Relaxed structures: bilayer TaTe2

The layers stand free in vacuum.

One layer alone (3 Ta and 6 Te atoms), relaxed in r2SCAN+rVV10:
9
Lattice="3.6285 0 0 -1.8143 9.6467 0 0 0 25.92" pbc="T T F"
Te 0 2.108 14.418
Te 1.814 5.177 14.382
Te 0 8.429 14.882
Ta 0 5.874 16.322
Ta 0 0.318 16.402
Ta 1.814 3.094 16.362
Te 1.814 7.41 17.842
Te 1.814 1.012 18.343
Te 0 4.083 18.306
